Relaxed structures: Ti(0001) on KMgF3(110) (cubic perovskite structure)

The metal film is strained to fit the substrate, and the learned potential PET-MAD placed it. DFT then relaxed the substrate's upper half and the film's two nearest planes, with the rest of the film rigid.

The substrate's slab alone (36 F, 12 K and 12 Mg atoms), relaxed in r2SCAN+rVV10:
60
Lattice="-5.6033 0 0 0 -15.8485 0 0 0 27.8773" pbc="T T F"
F -1.379 -13.869 5.5
F -1.379 -9.907 5.5
F -1.379 -5.945 5.5
F -1.379 -1.983 5.5
K -0.12 -11.889 6.448
K -0.12 -7.927 6.448
K -0.12 -3.965 6.448
K -0.12 -0.003 6.448
F -2.992 -11.888 6.668
F -2.992 -7.926 6.668
F -2.992 -3.963 6.668
F -2.992 -0.001 6.668
Mg -2.749 -13.869 6.76
Mg -2.749 -9.907 6.76
Mg -2.749 -5.945 6.76
Mg -2.749 -1.983 6.76
F -4.391 -13.869 7.838
F -4.391 -9.906 7.838
F -4.391 -5.944 7.838
F -4.391 -1.982 7.838
F -1.559 -13.868 8.272
F -1.559 -9.906 8.272
F -1.559 -5.944 8.272
F -1.559 -1.981 8.272
Mg 0 -13.867 9.455
K -2.802 -11.886 9.455
F 0 -11.886 9.455
Mg 0 -9.905 9.455
K -2.802 -7.924 9.455
F 0 -7.924 9.455
Mg 0 -5.943 9.455
K -2.802 -3.962 9.455
F 0 -3.962 9.455
Mg 0 -1.981 9.455
K -2.802 0 9.455
F 0 0 9.455
F -4.044 -13.868 10.638
F -4.044 -9.906 10.638
F -4.044 -5.944 10.638
F -4.044 -1.981 10.638
F -1.213 -13.868 11.072
F -1.213 -9.906 11.072
F -1.213 -5.944 11.072
F -1.213 -1.982 11.072
Mg -2.856 -13.869 12.15
F -2.613 -11.887 12.241
Mg -2.856 -9.906 12.15
F -2.613 -7.925 12.241
Mg -2.856 -5.944 12.15
F -2.613 -3.963 12.241
Mg -2.856 -1.982 12.15
F -2.613 -0.001 12.241
K -5.484 -11.888 12.459
K -5.484 -7.926 12.459
K -5.484 -3.964 12.459
K -5.484 -0.002 12.459
F -4.225 -13.869 13.409
F -4.225 -9.907 13.409
F -4.225 -5.945 13.409
F -4.225 -1.983 13.409

The strained film alone (48 Ti atoms), relaxed in r2SCAN+rVV10:
48
Lattice="-5.6033 0 0 0 -15.8485 0 0 0 27.8773" pbc="T T F"
Ti -5.24 -14.564 15.7
Ti -2.439 -14.564 15.7
Ti -3.839 -11.923 15.7
Ti -1.038 -11.923 15.7
Ti -5.24 -9.281 15.7
Ti -2.439 -9.281 15.7
Ti -3.839 -6.64 15.7
Ti -1.038 -6.64 15.7
Ti -5.24 -3.999 15.7
Ti -2.439 -3.999 15.7
Ti -3.839 -1.357 15.7
Ti -1.038 -1.357 15.7
Ti -3.84 -13.519 17.85
Ti -1.039 -13.519 17.85
Ti -5.241 -10.878 17.85
Ti -2.439 -10.878 17.85
Ti -3.84 -8.237 17.85
Ti -1.039 -8.236 17.85
Ti -5.241 -5.595 17.85
Ti -2.439 -5.595 17.85
Ti -3.84 -2.954 17.85
Ti -1.039 -2.954 17.85
Ti -5.241 -0.312 17.85
Ti -2.439 -0.312 17.85
Ti -5.242 -14.711 20.252
Ti -2.44 -14.711 20.252
Ti -3.841 -12.07 20.252
Ti -1.04 -12.07 20.252
Ti -5.242 -9.428 20.252
Ti -2.44 -9.428 20.252
Ti -3.841 -6.787 20.252
Ti -1.04 -6.787 20.252
Ti -5.242 -4.145 20.252
Ti -2.44 -4.145 20.252
Ti -3.841 -1.504 20.252
Ti -1.04 -1.504 20.252
Ti -3.841 -13.831 22.565
Ti -1.04 -13.831 22.565
Ti -5.242 -11.189 22.565
Ti -2.44 -11.189 22.565
Ti -3.841 -8.548 22.565
Ti -1.04 -8.548 22.565
Ti -5.242 -5.906 22.565
Ti -2.44 -5.906 22.565
Ti -3.841 -3.265 22.565
Ti -1.04 -3.265 22.565
Ti -5.242 -0.624 22.565
Ti -2.44 -0.624 22.565
